Relaxed surfaces of Ga2SnMgN4 (Pmn21)

Miller indices refer to the conventional cell with roughly a = 6.6 Å, b = 5.7 Å, c = 5.3 Å. A slab's termination, or an adsorbate's site, needn't be the most stable one. Unless it was free, the lattice is the bulk crystal's, which may come from another functional.

A (110) slab (12 Ga, 6 Mg, 24 N and 6 Sn atoms), relaxed in r2SCAN:
48
Lattice="5.3278 0 0 0 8.7332 0 0 0 26.6536" pbc="T T F"
Mg 0.041 6.138 7.216
N 2.025 6.15 7.183
N 4.585 4.343 7.503
Ga 2.787 4.566 7.777
N 1.913 0.673 8.358
Sn 2.621 7.507 8.56
Ga 0.107 0.507 8.674
N 4.708 7.503 8.665
N 2.062 3.658 9.318
Sn 5.322 3.722 9.263
Ga 2.651 1.841 9.681
N 4.594 1.832 9.681
Ga 0.003 6.815 10.474
N 1.949 6.922 10.461
Mg 2.638 5.02 10.846
N 4.743 4.982 10.838
N 2.069 1.222 11.492
Mg 5.295 1.247 11.554
N 4.611 8.05 11.802
Ga 2.651 8.092 11.827
Ga 5.322 4.384 12.623
N 1.944 4.414 12.681
Sn 2.649 2.516 12.997
N 4.728 2.557 13.055
N 2.064 7.444 13.599
Sn 5.313 7.485 13.657
Ga 2.658 5.617 14.031
N 4.608 5.587 13.973
Ga 5.315 1.909 14.826
N 1.947 1.951 14.852
Mg 2.631 0.021 15.1
N 4.733 0.046 15.162
N 2.079 5.019 15.815
Mg 5.301 4.982 15.807
N 4.613 3.079 16.193
Ga 2.667 3.187 16.18
N 1.93 8.17 16.973
Ga 5.315 8.16 16.973
N 4.726 6.343 17.336
Sn 2.659 6.279 17.391
Ga 2.771 0.761 17.979
N 2.044 2.498 17.988
Sn 5.285 2.494 18.093
N 4.576 0.595 18.296
Ga 0.123 5.436 18.877
N 1.921 5.658 19.15
Mg 2.705 3.864 19.438
N 4.689 3.851 19.47

A (010) slab (8 Ga, 4 Mg, 16 N and 4 Sn atoms), relaxed in r2SCAN:
32
Lattice="5.3278 0 0 0 6.5926 0 0 0 24.0191" pbc="T T F"
N 4.586 1.628 7.208
N 4.586 4.965 7.208
Ga 2.81 1.644 7.512
Ga 2.81 4.949 7.512
N 2.029 0 8.146
Mg 5.3 0 8.082
N 2.018 3.296 8.082
Sn 5.273 3.296 8.068
N 4.742 3.296 10.134
Sn 2.661 0 10.177
N 4.729 0 10.181
Mg 2.642 3.296 10.178
N 1.934 1.643 11.138
Ga 5.307 1.662 11.051
Ga 5.307 4.931 11.051
N 1.934 4.95 11.138
N 4.598 1.654 12.881
N 4.598 4.939 12.881
Ga 2.643 1.634 12.968
Ga 2.643 4.958 12.968
Mg 5.306 0 13.842
N 2.065 3.296 13.838
Sn 5.325 3.296 13.842
N 2.078 0 13.885
N 4.682 0 15.937
Mg 2.636 3.296 15.937
N 4.693 3.296 15.874
Sn 2.609 0 15.951
Ga 0.146 1.652 16.507
Ga 0.146 4.94 16.507
N 1.923 1.669 16.811
N 1.923 4.924 16.811

A (100) slab (8 Ga, 4 Mg, 16 N and 4 Sn atoms), relaxed in r2SCAN with the first 16 atoms held:
32
Lattice="5.3278 0 0 0 5.7276 0 0 0 25.8677" pbc="T T F"
N 2.077 1.854 10.456
Mg 5.306 1.87 10.456
Sn 2.659 3.837 10.456
N 4.738 3.894 10.456
Ga 2.664 0.928 12.104
N 4.614 0.878 12.115
Ga 0 4.8 12.105
N 1.95 4.85 12.094
N 2.074 1.833 13.753
Sn 5.323 1.891 13.753
Mg 2.642 3.858 13.753
N 4.741 3.873 13.753
Ga 2.664 0.928 15.401
N 4.614 0.878 15.39
Ga 0 4.8 15.401
N 1.95 4.85 15.411
N 2.066 1.892 7.219
Mg 2.709 3.809 7.208
N 4.705 3.911 7.172
Sn 0.089 2.054 7.309
Ga 2.644 0.933 8.78
N 4.596 0.863 8.751
Ga 5.327 4.795 8.781
N 1.949 4.853 8.798
N 2.046 1.856 17.046
N 4.717 3.892 17.041
Mg 5.285 1.905 17.136
Sn 2.641 3.82 17.084
Ga 2.792 0.761 18.463
Ga 0.061 5.044 18.453
N 1.891 4.858 18.684
N 4.573 0.914 18.763

A (210) slab (16 Ga, 8 Mg, 32 N and 8 Sn atoms), relaxed in r2SCAN:
64
Lattice="5.3278 0 0 0 13.2168 0 0 0 23.9188" pbc="T T F"
N 1.922 1.724 7.177
N 2.024 4.884 7.218
Mg 0.039 4.905 7.256
N 1.924 8.296 7.264
N 2.092 11.486 7.315
Sn 0.136 11.562 7.371
Ga 0.163 1.678 7.515
Ga 0.125 8.249 7.597
Mg 2.644 0.097 8.049
Ga 2.603 3.265 8.015
N 4.569 3.234 8.101
Sn 2.616 6.56 8.103
Ga 2.633 9.847 8.101
N 4.585 9.853 8.068
N 4.699 0.039 8.185
N 4.703 6.638 8.203
N 2.059 3.239 10.032
N 2.079 9.845 10.042
Ga 0.01 0.029 10.124
N 1.946 0.064 10.074
Sn 5.319 3.309 10.054
Ga 0.008 6.6 10.124
N 1.945 6.682 10.088
Mg 5.306 9.888 10.102
N 4.595 1.599 10.946
Ga 2.64 1.646 10.962
Mg 2.62 4.979 11.013
Ga 2.656 8.222 10.985
N 4.613 8.184 10.987
Sn 2.647 11.59 10.984
N 4.73 11.636 11.038
N 4.717 5.007 11.051
N 2.053 1.602 12.867
Mg 5.284 1.629 12.906
N 2.066 8.19 12.881
Sn 5.311 8.235 12.935
N 1.949 11.642 12.931
Ga 5.32 11.603 12.934
N 1.932 5.009 12.973
Ga 5.304 4.963 12.957
Ga 2.672 0.008 13.795
N 4.61 6.544 13.845
Ga 2.674 6.579 13.794
Mg 2.642 9.938 13.817
N 4.609 13.143 13.831
Sn 2.655 3.3 13.865
N 4.723 3.37 13.886
N 4.743 9.981 13.877
N 2.035 6.569 15.734
N 2.039 13.187 15.716
Sn 5.28 0.049 15.816
N 1.905 3.374 15.818
Ga 5.297 9.978 15.818
Ga 5.266 3.343 15.904
Mg 5.308 6.512 15.87
N 1.921 9.972 15.851
Ga 2.789 11.577 16.322
Ga 2.827 4.931 16.404
Sn 2.8 8.263 16.547
N 4.755 8.34 16.603
Mg 2.703 1.703 16.662
N 4.688 1.724 16.701
N 4.586 4.884 16.742
N 4.588 11.529 16.655
